Relaxed structures from a DFT study of Cl substituting for Si at the coincidence interface of B20 CoSi(001) with N-terminated TiN(111)

They can include metastable forms and reference structures, such as a clean host or a free molecule. Learned potentials proposed many of the starting structures, and made any amorphous part.

A periodic cell (ClCo72N60Si71Ti45), relaxed in r2SCAN with the first 54 atoms held:
249
Lattice="8.7644 0 0 -4.3822 13.1466 0 0.7467 -0.1852 22.2947" pbc="T T T"
Ti 0.09 1.75 17.892
Ti 5.977 6.956 17.897
Ti 0.124 12.297 17.925
Ti 6.015 1.684 18.019
Ti 1.597 4.384 18.033
Ti 4.493 4.379 17.973
Ti 3.064 6.923 18.027
Ti 3.074 1.722 18.06
Ti 7.395 4.309 18.058
Ti 0.034 7.047 18.051
Ti 1.582 9.596 18.06
Ti 4.477 9.56 18.067
Ti -1.312 9.662 18.142
Ti -2.784 12.291 18.069
Ti 3.059 12.15 18.187
N 5.948 5.239 18.941
N 3.077 0.031 19.008
N 5.958 -0.015 18.958
N 1.532 2.603 18.969
N 4.574 2.638 19.04
N 7.462 2.602 19.043
N 3.011 5.203 19.038
N 0.084 5.272 19.012
N 8.906 0.105 19.114
N 4.559 7.703 19.064
N -1.406 7.953 19.092
N 0.186 10.664 19.104
N 1.567 7.877 19.211
N 3.033 10.432 19.178
N -2.846 10.471 19.238
Co 2.188 0.262 20.638
Si 5.327 7.133 20.629
Co -2.133 9.058 20.647
Co 2.132 9.245 20.639
Co 6.234 0.248 20.744
Si 5.294 2.733 20.652
Si 1.304 2.799 20.677
Si 0.887 11.247 20.675
Si -0.209 4.94 20.756
Co 2.172 4.979 20.778
Co 6.237 5.01 20.767
Si 1.281 7.085 20.806
Si -3.098 11.272 20.809
Si 8.546 0.301 20.894
Co 7.627 2.656 21.034
Co 3.392 11.308 21.538
Si 4.17 0.264 21.617
Si -0.113 9.065 21.648
Si 4.188 4.735 21.657
Co -0.956 6.961 21.7
Si 4.215 9.076 21.666
Co 3.294 2.582 21.787
Co 3.347 6.999 21.851
Co -1.056 11.274 21.852
Co 0.271 1.771 0.3
Co 4.816 1.877 0.507
Si 5.749 4.081 0.536
Si 1.223 4.104 0.635
Co 0.405 6.204 0.628
Co 0.447 10.614 0.633
Co 4.807 10.551 0.624
Si 1.31 12.824 0.608
Si -3.148 12.874 0.631
Co 4.814 6.249 0.67
Si 5.686 8.435 0.667
Si 1.277 8.496 0.712
Si 7.008 1.875 1.28
Si 2.666 1.85 1.483
Co -0.858 3.962 1.533
Co 3.574 4.002 1.542
Si -1.702 6.207 1.453
Si 2.653 10.678 1.464
Co 3.526 12.789 1.518
Si 2.675 6.24 1.552
Co -0.834 8.386 1.568
Co 3.553 8.418 1.59
Si -1.698 10.62 1.569
Co -0.837 12.79 1.553
Co 1.317 0.558 2.786
Co 5.721 0.565 2.763
Si 0.446 2.663 2.807
Si 4.873 2.673 2.807
Co 1.328 4.905 2.799
Co 5.732 4.903 2.777
Co 1.334 9.336 2.833
Co 5.713 9.315 2.833
Si 0.471 7.061 2.864
Si 4.869 7.06 2.862
Si 0.476 11.478 2.868
Si 4.841 11.467 2.851
Si 7.839 0.512 3.637
Si -0.905 4.864 3.649
Si 3.479 0.498 3.674
Co 2.597 2.715 3.69
Co 6.984 2.717 3.694
Si 3.487 4.861 3.66
Co -1.767 7.113 3.714
Co 2.605 7.117 3.724
Si -0.902 9.264 3.699
Si 3.464 9.283 3.693
Co -1.776 11.513 3.741
Co 2.608 11.521 3.719
Co 0.408 1.813 4.968
Co 4.805 1.809 4.976
Si 1.282 4.05 5.003
Si 5.67 4.039 5.011
Co 0.416 6.198 4.985
Co 4.805 6.193 4.973
Si 5.669 8.449 5.031
Si 1.283 8.454 5.042
Co 0.403 10.613 5.003
Co 4.78 10.608 5.005
Si -3.108 12.829 5.033
Si 1.276 12.82 5.064
Si 2.668 1.852 5.84
Si 2.668 6.245 5.835
Si -1.711 6.26 5.84
Si 7.029 1.862 5.853
Co -0.865 4.01 5.876
Co 3.534 3.979 5.867
Co -0.852 8.414 5.916
Co 3.518 8.413 5.892
Si -1.713 10.655 5.886
Si 2.633 10.658 5.887
Co -0.846 12.767 5.944
Co 3.496 12.773 5.917
Si 0.486 2.707 7.142
Co 1.348 4.917 7.124
Co 5.738 4.911 7.127
Co 1.327 9.347 7.126
Co 5.726 9.321 7.141
Co 1.354 0.544 7.151
Co 5.714 0.547 7.19
Si 0.492 7.088 7.223
Si 4.853 7.074 7.164
Si 4.852 11.488 7.188
Si 4.838 2.65 7.258
Si 0.435 11.442 7.429
Si 3.458 4.834 7.996
Si -0.899 4.889 8.041
Co -1.771 7.096 8.043
Co 2.631 7.071 8.025
Si 3.512 0.523 8.109
Si 7.799 0.457 8.082
Co 2.632 2.722 8.081
Co 6.98 2.782 8.1
Si 3.388 9.213 8.087
Si -0.93 9.29 8.095
Co -1.76 11.493 8.16
Co 2.436 11.553 8.445
Co 0.379 1.885 9.158
Co 4.767 6.136 9.186
Co 4.775 10.571 9.171
Co 0.439 6.149 9.294
Si 1.319 4.083 9.376
Si 5.644 4.068 9.362
Si 5.595 8.405 9.379
Si -3.141 12.913 9.382
Co 4.829 1.841 9.524
Cl 0.948 8.605 9.886
Co 0.054 10.655 10.041
Si 7.113 1.87 10.215
Si 2.682 6.073 10.233
Si 1.212 12.847 10.168
Si 2.314 1.903 10.347
Co -1.17 8.159 10.255
Co 3.615 8.185 10.257
Co -1.115 12.907 10.28
Co 3.653 12.885 10.347
Co 3.557 3.909 10.386
Co -0.704 4.088 10.394
Si 6.744 6.015 10.384
Si -2.144 10.519 10.397
Si 3.026 10.602 10.414
N 4.492 2.69 11.842
N 7.377 2.653 11.795
N 3.037 5.234 11.817
N 1.632 2.469 11.928
N 1.585 13.023 11.945
N 8.9 -0.059 12.028
N 0.058 5.167 11.953
N 6.026 5.434 11.962
N 4.474 7.937 11.998
N -2.763 10.508 12.036
N 0.162 10.519 12.017
N 3.033 -0.004 12.084
N -1.317 7.891 12.098
N 2.983 10.484 12.106
N 1.622 7.814 12.187
Ti 4.509 0.979 12.864
Ti 0.142 3.479 12.884
Ti 7.439 0.84 12.952
Ti 3.043 3.513 12.975
Ti 5.935 3.563 12.976
Ti 1.533 6.115 12.978
Ti 4.532 6.211 12.972
Ti 0.157 8.793 12.978
Ti 5.968 8.751 13.034
Ti -1.278 11.43 12.999
Ti 4.521 11.427 13.039
Ti 1.574 0.833 13.097
Ti -1.3 6.173 13.117
Ti 3.041 8.711 13.059
Ti 1.555 11.381 13.154
N 5.958 1.759 14.216
N 4.497 4.402 14.23
N 0.103 1.729 14.279
N 3.067 1.748 14.277
N 1.576 4.334 14.26
N 7.431 4.351 14.259
N 3.044 6.975 14.329
N 5.957 7.025 14.313
N -2.805 12.228 14.344
N 0.119 12.257 14.346
N 3.05 12.262 14.318
N 0.137 6.983 14.354
N -1.324 9.641 14.354
N 1.571 9.621 14.382
N 4.51 9.635 14.358
Ti 7.42 2.643 15.441
Ti 3.051 -0.007 15.507
Ti 5.983 0.034 15.485
Ti 1.582 2.6 15.492
Ti 4.511 2.618 15.469
Ti 0.118 5.201 15.534
Ti 3.052 5.236 15.468
Ti 5.952 5.258 15.482
Ti -1.327 7.899 15.539
Ti 8.863 -0.054 15.564
Ti 1.575 7.863 15.566
Ti 4.492 7.875 15.551
Ti -2.797 10.497 15.579
Ti 0.111 10.486 15.573
Ti 3.057 10.489 15.596
N 1.593 0.857 16.733
N 4.506 0.904 16.71
N 7.421 0.866 16.697
N 0.11 3.494 16.688
N 3.034 3.486 16.701
N 5.971 3.49 16.675
N -1.319 6.122 16.711
N 1.563 6.117 16.743
N 4.481 6.097 16.71
N 3.037 8.724 16.807
N 0.11 8.778 16.802
N 5.972 8.772 16.768
N -1.354 11.389 16.769
N 1.611 11.387 16.752
N 4.502 11.366 16.822

A periodic cell (ClCo72N60Si71Ti45), relaxed in r2SCAN with the first 54 atoms held:
249
Lattice="8.7644 0 0 -4.3822 13.1466 0 0.7467 -0.1852 22.2947" pbc="T T T"
Ti 0.09 1.75 17.892
Ti 5.977 6.956 17.897
Ti 0.124 12.297 17.925
Ti 6.015 1.684 18.019
Ti 1.597 4.384 18.033
Ti 4.493 4.379 17.973
Ti 3.064 6.923 18.027
Ti 3.074 1.722 18.06
Ti 7.395 4.309 18.058
Ti 0.034 7.047 18.051
Ti 1.582 9.596 18.06
Ti 4.477 9.56 18.067
Ti -1.312 9.662 18.142
Ti -2.784 12.291 18.069
Ti 3.059 12.15 18.187
N 5.948 5.239 18.941
N 3.077 0.031 19.008
N 5.958 -0.015 18.958
N 1.532 2.603 18.969
N 4.574 2.638 19.04
N 7.462 2.602 19.043
N 3.011 5.203 19.038
N 0.084 5.272 19.012
N 8.906 0.105 19.114
N 4.559 7.703 19.064
N -1.406 7.953 19.092
N 0.186 10.664 19.104
N 1.567 7.877 19.211
N 3.033 10.432 19.178
N -2.846 10.471 19.238
Co 2.188 0.262 20.638
Si 5.327 7.133 20.629
Co -2.133 9.058 20.647
Co 2.132 9.245 20.639
Co 6.234 0.248 20.744
Si 5.294 2.733 20.652
Si 1.304 2.799 20.677
Si 0.887 11.247 20.675
Si -0.209 4.94 20.756
Co 2.172 4.979 20.778
Co 6.237 5.01 20.767
Si 1.281 7.085 20.806
Si -3.098 11.272 20.809
Si 8.546 0.301 20.894
Co 7.627 2.656 21.034
Co 3.392 11.308 21.538
Si 4.17 0.264 21.617
Si -0.113 9.065 21.648
Si 4.188 4.735 21.657
Co -0.956 6.961 21.7
Si 4.215 9.076 21.666
Co 3.294 2.582 21.787
Co 3.347 6.999 21.851
Co -1.056 11.274 21.852
Co 0.272 1.771 0.301
Co 4.817 1.877 0.508
Si 5.75 4.081 0.537
Si 1.223 4.104 0.637
Co 0.407 6.205 0.63
Co 0.448 10.615 0.634
Co 4.808 10.551 0.625
Si 1.311 12.825 0.61
Si -3.146 12.875 0.633
Co 4.815 6.25 0.671
Si 5.687 8.436 0.668
Si 1.278 8.497 0.713
Si 7.01 1.876 1.282
Si 2.666 1.851 1.484
Co -0.856 3.962 1.537
Co 3.575 4.003 1.542
Si -1.701 6.208 1.454
Si 2.655 10.68 1.465
Co 3.529 12.79 1.522
Si 2.676 6.242 1.553
Co -0.833 8.389 1.571
Co 3.555 8.42 1.592
Si -1.696 10.622 1.571
Co -0.836 12.792 1.555
Co 1.319 0.559 2.792
Co 5.723 0.567 2.766
Si 0.448 2.665 2.812
Si 4.874 2.673 2.809
Co 1.33 4.907 2.803
Co 5.735 4.903 2.778
Co 1.337 9.34 2.835
Co 5.716 9.318 2.835
Si 0.474 7.063 2.866
Si 4.873 7.063 2.862
Si 0.478 11.481 2.869
Si 4.846 11.469 2.857
Si 7.843 0.514 3.642
Si 3.48 0.5 3.677
Co 2.597 2.716 3.694
Co 6.986 2.717 3.698
Si -0.901 4.867 3.651
Si 3.49 4.861 3.66
Co -1.763 7.116 3.716
Co 2.608 7.124 3.725
Si -0.898 9.269 3.701
Si 3.47 9.291 3.693
Co -1.772 11.514 3.749
Co 2.612 11.525 3.72
Co 0.411 1.814 4.977
Co 4.805 1.811 4.981
Si 5.668 4.037 5.008
Si 1.284 4.053 5.011
Co 0.42 6.208 4.993
Co 4.811 6.196 4.97
Si 1.285 8.462 5.045
Si 5.683 8.461 5.036
Co 0.411 10.618 5.01
Co 4.787 10.608 5.016
Si -3.103 12.828 5.045
Si 1.279 12.827 5.066
Si 2.664 1.847 5.847
Si 2.671 6.236 5.822
Si -1.707 6.258 5.839
Si 7.029 1.86 5.859
Co -0.865 4.003 5.872
Co 3.531 3.976 5.869
Co -0.851 8.424 5.919
Co 3.525 8.425 5.898
Si -1.695 10.66 5.906
Si 2.635 10.677 5.884
Co 3.506 12.777 5.923
Co -0.847 12.771 5.951
Co 1.347 4.928 7.142
Co 5.73 4.899 7.125
Si 4.885 7.082 7.136
Co 1.325 9.367 7.143
Co 1.351 0.537 7.168
Co 5.709 0.548 7.196
Si 0.484 2.703 7.157
Si 0.482 7.133 7.234
Co 5.765 9.339 7.157
Si 4.859 11.487 7.224
Si 4.832 2.642 7.269
Si 0.435 11.458 7.42
Si 3.471 4.819 7.998
Si -0.916 4.859 8.02
Co -1.784 7.103 8.033
Co 2.678 7.134 7.962
Si 3.398 9.29 8.036
Si 3.508 0.507 8.129
Si 7.798 0.456 8.088
Co 2.638 2.699 8.085
Co 6.97 2.771 8.123
Si -0.811 9.254 8.174
Co -1.75 11.456 8.201
Co 2.453 11.565 8.406
Co 0.376 1.861 9.174
Co 4.799 6.176 9.171
Co 4.737 10.581 9.226
Co 0.312 6.187 9.254
Si 5.644 8.461 9.34
Si 1.304 4.042 9.366
Si 5.599 4.069 9.369
Si -3.154 12.876 9.406
Co 4.816 1.845 9.568
Cl 2.375 6.569 9.98
Co 0.275 10.554 10.034
Si 7.106 1.856 10.23
Co -1.113 8.146 10.24
Co 3.627 8.277 10.166
Si 1.218 12.838 10.17
Co -1.1 12.875 10.285
Si 2.323 1.881 10.357
Co 3.498 3.913 10.405
Co -0.677 4.055 10.409
Si 6.79 6.004 10.363
Si 2.78 10.431 10.366
Si -2.044 10.45 10.382
Co 3.628 12.866 10.382
Si 1.099 8.438 10.479
N 7.388 2.645 11.803
N 1.642 2.452 11.936
N 4.512 2.659 11.851
N 3.082 5.127 11.949
N 0.103 5.171 11.929
N 6.051 5.416 11.942
N 1.598 13.017 11.944
N 8.91 -0.058 12.022
N 4.445 7.936 11.959
N -2.747 10.497 12.002
N 0.159 10.507 12.03
N 3.038 -0.016 12.082
N -1.333 7.897 12.097
N 1.498 7.923 12.104
N 2.983 10.518 12.086
Ti 4.519 0.958 12.872
Ti 0.162 3.473 12.886
Ti 1.56 6.05 12.948
Ti 4.474 6.159 12.86
Ti 7.447 0.838 12.959
Ti 3.061 3.49 12.995
Ti 5.947 3.549 12.973
Ti 3.05 8.735 13.046
Ti 5.937 8.74 13.014
Ti -1.294 11.429 13.009
Ti 4.52 11.409 13.002
Ti 1.579 0.817 13.102
Ti -1.314 6.192 13.119
Ti 0.072 8.821 13.116
Ti 1.554 11.374 13.158
N 5.965 1.754 14.223
N 0.107 1.726 14.281
N 3.075 1.727 14.298
N 1.573 4.334 14.253
N 7.439 4.348 14.253
N 4.514 4.387 14.253
N 0.14 6.982 14.344
N 3.027 6.982 14.276
N 5.953 7.016 14.305
N 4.497 9.63 14.33
N -2.806 12.227 14.34
N 3.059 12.256 14.317
N -1.356 9.646 14.367
N 1.575 9.626 14.39
N 0.12 12.254 14.351
Ti 7.427 2.643 15.441
Ti 3.053 -0.011 15.515
Ti 5.986 0.03 15.49
Ti 1.585 2.607 15.491
Ti 4.518 2.599 15.484
Ti 0.115 5.219 15.527
Ti 3.056 5.248 15.465
Ti 5.955 5.261 15.475
Ti 4.491 7.858 15.527
Ti 8.868 -0.056 15.564
Ti -1.328 7.91 15.564
Ti 1.571 7.868 15.562
Ti -2.8 10.487 15.57
Ti 0.113 10.497 15.589
Ti 3.052 10.489 15.59
N 1.594 0.857 16.734
N 4.509 0.9 16.715
N 7.425 0.865 16.696
N 0.113 3.498 16.685
N 3.037 3.487 16.702
N 5.973 3.492 16.673
N -1.322 6.122 16.709
N 1.567 6.12 16.739
N 4.482 6.098 16.707
N 3.04 8.723 16.799
N 0.11 8.778 16.807
N 5.961 8.771 16.77
N -1.361 11.386 16.774
N 1.614 11.385 16.756
N 4.498 11.366 16.821

A periodic cell (ClCo72N60Si71Ti45), relaxed in r2SCAN with the first 54 atoms held:
249
Lattice="8.7644 0 0 -4.3822 13.1466 0 0.7467 -0.1852 22.2947" pbc="T T T"
Ti 0.09 1.75 17.892
Ti 5.977 6.956 17.897
Ti 0.124 12.297 17.925
Ti 6.015 1.684 18.019
Ti 1.597 4.384 18.033
Ti 4.493 4.379 17.973
Ti 3.064 6.923 18.027
Ti 3.074 1.722 18.06
Ti 7.395 4.309 18.058
Ti 0.034 7.047 18.051
Ti 1.582 9.596 18.06
Ti 4.477 9.56 18.067
Ti -1.312 9.662 18.142
Ti -2.784 12.291 18.069
Ti 3.059 12.15 18.187
N 5.948 5.239 18.941
N 3.077 0.031 19.008
N 5.958 -0.015 18.958
N 1.532 2.603 18.969
N 4.574 2.638 19.04
N 7.462 2.602 19.043
N 3.011 5.203 19.038
N 0.084 5.272 19.012
N 8.906 0.105 19.114
N 4.559 7.703 19.064
N -1.406 7.953 19.092
N 0.186 10.664 19.104
N 1.567 7.877 19.211
N 3.033 10.432 19.178
N -2.846 10.471 19.238
Co 2.188 0.262 20.638
Si 5.327 7.133 20.629
Co -2.133 9.058 20.647
Co 2.132 9.245 20.639
Co 6.234 0.248 20.744
Si 5.294 2.733 20.652
Si 1.304 2.799 20.677
Si 0.887 11.247 20.675
Si -0.209 4.94 20.756
Co 2.172 4.979 20.778
Co 6.237 5.01 20.767
Si 1.281 7.085 20.806
Si -3.098 11.272 20.809
Si 8.546 0.301 20.894
Co 7.627 2.656 21.034
Co 3.392 11.308 21.538
Si 4.17 0.264 21.617
Si -0.113 9.065 21.648
Si 4.188 4.735 21.657
Co -0.956 6.961 21.7
Si 4.215 9.076 21.666
Co 3.294 2.582 21.787
Co 3.347 6.999 21.851
Co -1.056 11.274 21.852
Co 0.273 1.766 0.3
Co 4.819 1.871 0.509
Si 5.751 4.075 0.538
Si 1.224 4.1 0.638
Co 0.407 6.2 0.631
Co 4.81 10.545 0.625
Co 0.45 10.607 0.635
Si 1.311 12.817 0.61
Si -3.146 12.868 0.633
Co 4.816 6.244 0.674
Si 5.688 8.429 0.672
Si 1.278 8.49 0.718
Si 7.01 1.865 1.283
Si 2.668 1.841 1.483
Co -0.855 3.952 1.537
Co 3.577 3.995 1.544
Si -1.699 6.198 1.455
Si 2.655 10.667 1.467
Co 3.531 12.776 1.521
Si 2.677 6.234 1.554
Co -0.831 8.377 1.574
Co 3.557 8.409 1.596
Si -1.695 10.609 1.571
Co -0.833 12.779 1.554
Co 1.322 0.543 2.789
Co 5.725 0.55 2.767
Si 0.451 2.651 2.807
Si 4.875 2.659 2.808
Co 1.332 4.896 2.804
Co 5.738 4.892 2.782
Co 1.34 9.323 2.842
Co 5.72 9.301 2.843
Si 4.874 7.048 2.869
Si 0.476 7.051 2.873
Si 4.847 11.449 2.859
Si 0.479 11.462 2.874
Si 7.843 0.491 3.639
Si 3.482 0.477 3.675
Co 2.6 2.7 3.691
Co 6.985 2.7 3.697
Si -0.897 4.848 3.657
Si 3.489 4.848 3.663
Co -1.76 7.096 3.723
Co 2.61 7.106 3.734
Si -0.893 9.246 3.711
Si 3.473 9.268 3.702
Co 2.615 11.499 3.723
Co -1.767 11.485 3.751
Co 0.401 1.798 4.959
Co 4.809 1.787 4.978
Si 1.284 4.031 5.013
Si 5.674 4.018 5.01
Co 0.427 6.184 4.996
Co 4.806 6.174 4.979
Si 5.685 8.429 5.047
Co 0.42 10.591 5.018
Co 4.794 10.579 5.021
Si -3.106 12.801 5.027
Si 1.292 8.44 5.065
Si 1.284 12.798 5.067
Si 2.667 1.827 5.832
Si -1.699 6.231 5.842
Si 2.665 6.231 5.848
Si 7.033 1.833 5.855
Co -0.853 3.979 5.886
Co 3.531 3.962 5.866
Co -0.831 8.387 5.933
Co 3.522 8.389 5.907
Si -1.688 10.62 5.918
Si 2.644 10.637 5.891
Co -0.84 12.729 5.939
Co 3.507 12.742 5.917
Co 1.355 0.522 7.089
Co 1.354 4.905 7.149
Co 5.745 4.878 7.121
Co 5.711 0.509 7.196
Si 4.841 2.622 7.243
Si 0.486 2.658 7.172
Si 4.868 7.045 7.156
Co 1.344 9.347 7.182
Co 5.777 9.272 7.164
Si 4.886 11.439 7.216
Si 0.494 7.087 7.264
Si 0.444 11.432 7.449
Si 3.467 4.798 7.995
Si -0.888 4.863 8.049
Co -1.752 7.036 8.039
Si 7.798 0.448 8.066
Si 3.455 0.489 8.088
Co 2.628 2.691 8.079
Co 6.996 2.746 8.089
Co 2.6 7.085 8.084
Si 3.411 9.178 8.071
Si -0.819 9.203 8.171
Co -1.708 11.41 8.227
Co 2.44 11.565 8.506
Co 0.388 1.833 9.203
Co 4.78 6.1 9.165
Co 4.753 10.453 9.216
Co 0.494 6.147 9.319
Co 4.825 1.827 9.447
Si 1.316 4.046 9.373
Si 5.665 4.035 9.351
Si 5.614 8.306 9.352
Cl -3.359 12.506 9.862
Co 0.272 10.432 9.985
Si 1.114 12.818 10.104
Si 7.082 1.899 10.226
Si 2.716 6.018 10.223
Co -1.083 8.058 10.254
Si 1.221 8.149 10.284
Co 3.605 8.108 10.258
Si 2.7 10.241 10.34
Co -1.132 12.943 10.25
Si 2.382 1.982 10.361
Co 3.611 3.893 10.401
Co -0.696 4.069 10.384
Si 6.749 5.967 10.4
Si -2.016 10.185 10.398
Co 3.445 12.937 10.618
N 7.366 2.668 11.813
N 3.019 5.25 11.829
N 1.68 13.037 11.839
N 1.624 2.477 11.943
N 4.491 2.701 11.877
N 0.049 5.176 11.953
N 6.013 5.426 11.977
N 1.539 7.852 12.026
N 4.472 7.931 11.989
N -2.732 10.483 11.984
N 0.166 10.531 11.988
N 3.022 10.544 12.021
N 3.057 0.008 12.076
N -1.345 7.888 12.095
N 8.874 -0.029 12.152
Ti 4.514 0.984 12.875
Ti 0.141 3.49 12.899
Ti 7.428 0.874 13.025
Ti 3.035 3.513 12.979
Ti 5.931 3.58 12.986
Ti 1.512 6.09 13.012
Ti 4.513 6.211 12.984
Ti 3.058 8.747 12.999
Ti 0.098 8.819 12.982
Ti -1.28 11.434 12.989
Ti 1.581 0.834 13.101
Ti -1.311 6.173 13.122
Ti 5.957 8.741 13.068
Ti 1.571 11.378 13.121
Ti 4.534 11.382 13.065
N 5.953 1.768 14.233
N 4.488 4.413 14.24
N 0.105 1.745 14.299
N 3.077 1.757 14.277
N 1.567 4.349 14.256
N 7.427 4.361 14.269
N 0.136 7.003 14.336
N 3.013 7.004 14.288
N 5.949 7.029 14.32
N -1.329 9.649 14.344
N 1.577 9.631 14.347
N 4.493 9.637 14.33
N -2.792 12.235 14.336
N 0.135 12.268 14.318
N 3.049 12.255 14.324
Ti 3.057 -0.003 15.499
Ti 5.982 0.029 15.492
Ti 1.583 2.624 15.484
Ti 4.518 2.626 15.476
Ti 7.416 2.656 15.456
Ti 0.113 5.221 15.54
Ti 3.045 5.256 15.469
Ti 5.95 5.278 15.484
Ti -1.324 7.91 15.538
Ti 1.576 7.891 15.534
Ti 4.471 7.888 15.535
Ti 8.87 -0.05 15.571
Ti -2.793 10.507 15.572
Ti 0.113 10.505 15.557
Ti 3.054 10.505 15.586
N 1.598 0.863 16.732
N 4.506 0.907 16.711
N 7.423 0.868 16.699
N 0.113 3.504 16.691
N 3.032 3.498 16.701
N 5.969 3.499 16.682
N -1.322 6.132 16.712
N 1.562 6.133 16.736
N 4.477 6.107 16.709
N 1.61 11.389 16.75
N 3.032 8.731 16.801
N 0.111 8.785 16.795
N 5.967 8.776 16.765
N -1.354 11.391 16.767
N 4.502 11.366 16.822
